Relaxed structures: P-3m1 BaMg2As2(10-11) on Pmn21 Te2SO7(010)

2 cells of BaMg2As2(10-11) on 2 of Te2SO7(010), with [1-210] along [001]; the film is strained by +2.9% and +2.1% in the plane and −0.8% along its normal. The learned potential PET-MAD placed the film on the substrate, for up to three pairs of terminations. DFT then relaxed up to 6 Å on each side of the interface, with the rest of the substrate held and the rest of the film rigid, and the same atoms of each slab alone.

The interface (28 As, 14 Ba, 28 Mg, 84 O, 12 S and 24 Te atoms), relaxed in r2SCAN+rVV10:
190
Lattice="4.5979 0 0 0 17.6484 0 0 0 60.48" pbc="T T F"
O 0.319 4.415 6.791
O 0.319 13.239 6.791
S 4.328 4.416 8.078
S 4.328 13.24 8.078
O 3.463 3.195 8.293
O 3.466 5.638 8.295
O 3.463 12.019 8.293
O 3.466 14.462 8.295
O 0.731 4.413 9.209
O 0.731 13.238 9.209
Te 2.303 2.673 10.062
Te 2.296 6.148 10.07
Te 2.303 11.497 10.062
Te 2.296 14.972 10.07
O 3.974 1.97 10.677
O 2.817 4.411 10.731
O 3.965 6.855 10.684
O 3.974 10.794 10.677
O 2.817 13.235 10.731
O 3.965 15.68 10.684
O 1.686 2.403 11.985
O 1.678 6.41 11.991
O 0.513 8.822 12.021
O 1.686 11.227 11.985
O 1.678 15.234 11.991
O 0.513 17.646 12.021
Te 4.594 1.777 12.591
Te 4.589 7.047 12.597
Te 4.594 10.601 12.591
Te 4.589 15.871 12.597
O 0.136 4.412 13.588
O 0.136 13.236 13.588
O 3.021 0 13.718
O 3.021 8.824 13.718
O 1.102 1.22 14.509
O 1.102 7.604 14.509
O 1.102 10.044 14.509
O 1.102 16.428 14.509
S 1.938 0 14.714
S 1.938 8.824 14.714
S 4.237 4.412 14.959
S 4.237 13.236 14.959
O 3.401 3.192 15.164
O 3.401 5.632 15.164
O 3.401 12.016 15.164
O 3.401 14.456 15.164
O 0.722 4.412 15.955
O 0.722 13.236 15.955
O 2.435 0 16.085
O 2.435 8.824 16.085
Te 2.282 2.643 17.062
Te 2.282 6.181 17.062
Te 2.282 11.467 17.062
Te 2.282 15.005 17.062
O 4.002 2.091 17.647
O 4.002 6.733 17.647
O 4.002 10.915 17.647
O 4.002 15.557 17.647
O 2.716 4.412 17.671
O 2.716 13.236 17.671
O 0.418 0 18.932
O 0.418 8.824 18.932
O 1.703 2.321 18.956
O 1.703 6.503 18.956
O 1.703 11.145 18.956
O 1.703 15.327 18.956
Te 4.58 1.769 19.541
Te 4.58 7.055 19.541
Te 4.58 10.593 19.541
Te 4.58 15.879 19.541
O 0.136 4.412 20.519
O 0.136 13.236 20.519
O 3.021 0 20.649
O 3.021 8.824 20.649
O 1.102 1.22 21.439
O 1.102 7.604 21.439
O 1.102 10.044 21.439
O 1.102 16.428 21.439
S 1.938 0 21.644
S 1.938 8.824 21.644
S 4.237 4.412 21.89
S 4.237 13.236 21.89
O 3.401 3.192 22.095
O 3.401 5.632 22.095
O 3.401 12.016 22.095
O 3.401 14.456 22.095
O 0.722 4.412 22.886
O 0.722 13.236 22.886
O 2.444 0.001 23.017
O 2.436 8.821 23.02
Te 2.31 2.642 24.02
Te 2.266 6.186 23.983
Te 2.256 11.463 23.979
Te 2.311 15.006 24.033
O 4.015 2.049 24.641
O 2.78 4.421 24.578
O 3.968 6.79 24.565
O 3.958 10.864 24.567
O 2.773 13.226 24.586
O 4.018 15.593 24.653
O 0.582 0.001 25.896
O 1.723 2.461 25.936
O 1.646 6.431 25.899
O 0.387 8.831 25.866
O 1.641 11.227 25.894
O 1.731 15.2 25.954
Te 0.049 1.759 26.53
Te 4.537 7.058 26.48
Te 4.53 10.607 26.481
Te 0.054 15.901 26.539
O 3.071 0.007 27.317
O 2.955 8.822 27.588
O 0.994 7.609 28.313
O 0.997 10.059 28.304
O 1.278 1.234 28.371
O 1.301 16.447 28.414
S 2.144 0.025 28.508
S 1.835 8.833 28.553
O 2.908 0.055 29.729
O 2.263 8.85 29.926
Mg 3.487 0.411 31.715
Mg 1.487 9.25 31.823
As 1.218 1.735 32.34
As 3.767 10.578 32.393
Ba 3.612 4.258 32.53
Ba 1.368 13.098 32.51
As 1.377 6.781 32.829
As 3.597 15.618 32.79
Mg 3.714 8.072 33.602
Mg 1.265 16.907 33.568
Mg 1.306 2.2 34.985
Mg 3.674 11.042 35.014
As 3.616 3.52 35.768
As 1.364 12.356 35.775
Ba 1.344 6.049 35.999
Ba 3.632 14.885 35.983
As 3.645 8.599 36.25
As 1.331 17.422 36.233
Mg 3.638 1.073 36.977
Mg 1.339 9.897 36.977
Mg 3.638 3.993 38.444
Mg 1.339 12.818 38.444
As 1.339 5.293 39.223
As 3.638 14.117 39.223
Ba 3.637 7.827 39.426
Ba 1.338 16.651 39.426
As 3.639 1.539 39.632
As 1.34 10.364 39.632
Mg 1.339 2.842 40.411
Mg 3.638 11.666 40.411
Mg 1.339 5.762 41.879
Mg 3.638 14.586 41.879
As 3.638 7.061 42.657
As 1.339 15.886 42.657
Ba 3.637 0.771 42.86
Ba 1.338 9.595 42.86
As 1.34 3.308 43.066
As 3.639 12.132 43.066
Mg 3.638 4.61 43.845
Mg 1.339 13.434 43.845
Mg 3.638 7.53 45.313
Mg 1.339 16.355 45.313
As 3.638 0.006 46.091
As 1.339 8.83 46.091
Ba 1.338 2.539 46.294
Ba 3.637 11.364 46.294
As 3.639 5.076 46.5
As 1.34 13.901 46.5
Mg 1.339 6.379 47.28
Mg 3.638 15.203 47.28
Mg 3.638 0.475 48.747
Mg 1.339 9.299 48.747
As 1.339 1.767 49.484
As 3.638 10.591 49.484
Ba 3.637 4.311 49.716
Ba 1.338 13.135 49.716
As 1.338 6.848 49.979
As 3.637 15.672 49.979
Mg 3.639 8.159 50.72
Mg 1.34 16.984 50.72
Mg 1.342 2.328 52.093
Mg 3.64 11.152 52.093
As 3.639 3.554 52.929
As 1.34 12.378 52.929
Ba 1.342 6.033 53.23
Ba 3.641 14.857 53.23
As 3.641 8.615 53.374
As 1.342 17.439 53.374
Mg 3.64 1.058 53.695
Mg 1.341 9.882 53.695

The strained slab of P-3m1 BaMg2As2(10-11) alone (28 As, 14 Ba and 28 Mg atoms), relaxed in r2SCAN+rVV10:
70
Lattice="4.5979 0 0 0 17.6484 0 0 0 35.84" pbc="T T F"
Mg 3.628 0.526 7.099
Mg 1.329 9.35 7.099
As 1.329 1.797 7.41
As 3.628 10.621 7.409
Ba 3.628 4.357 7.566
Ba 1.33 13.182 7.566
As 1.329 6.847 7.842
As 3.628 15.671 7.842
Mg 3.628 8.085 8.68
Mg 1.329 16.91 8.68
Mg 1.33 2.257 10.068
Mg 3.629 11.081 10.068
As 3.629 3.573 10.81
As 1.33 12.397 10.81
Ba 1.329 6.098 11.064
Ba 3.628 14.922 11.064
As 3.629 8.645 11.297
As 1.33 17.469 11.297
Mg 3.629 1.113 12.037
Mg 1.331 9.937 12.037
Mg 3.63 4.033 13.505
Mg 1.331 12.857 13.505
As 1.331 5.332 14.283
As 3.63 14.156 14.283
Ba 3.629 7.866 14.486
Ba 1.33 16.69 14.486
As 3.63 1.579 14.692
As 1.331 10.403 14.692
Mg 1.331 2.881 15.472
Mg 3.629 11.705 15.472
Mg 1.331 5.801 16.939
Mg 3.63 14.626 16.939
As 3.63 7.101 17.717
As 1.331 15.925 17.717
Ba 3.629 0.81 17.92
Ba 1.33 9.634 17.92
As 1.331 3.347 18.126
As 3.63 12.171 18.126
Mg 3.629 4.649 18.906
Mg 1.331 13.474 18.906
Mg 3.63 7.57 20.373
Mg 1.331 16.394 20.373
As 3.63 0.045 21.151
As 1.331 8.869 21.151
Ba 1.33 2.579 21.354
Ba 3.629 11.403 21.354
As 3.63 5.116 21.56
As 1.331 13.94 21.56
Mg 1.331 6.418 22.34
Mg 3.629 15.242 22.34
Mg 3.63 0.514 23.807
Mg 1.331 9.338 23.807
As 1.33 1.807 24.545
As 3.629 10.631 24.545
Ba 3.629 4.35 24.776
Ba 1.33 13.175 24.776
As 1.33 6.887 25.039
As 3.629 15.711 25.039
Mg 3.63 8.199 25.78
Mg 1.331 17.023 25.78
Mg 1.333 2.367 27.153
Mg 3.632 11.191 27.153
As 3.631 3.593 27.989
As 1.332 12.417 27.989
Ba 1.334 6.072 28.29
Ba 3.633 14.897 28.29
As 3.632 8.655 28.434
As 1.333 17.479 28.434
Mg 3.631 1.097 28.756
Mg 1.333 9.921 28.756
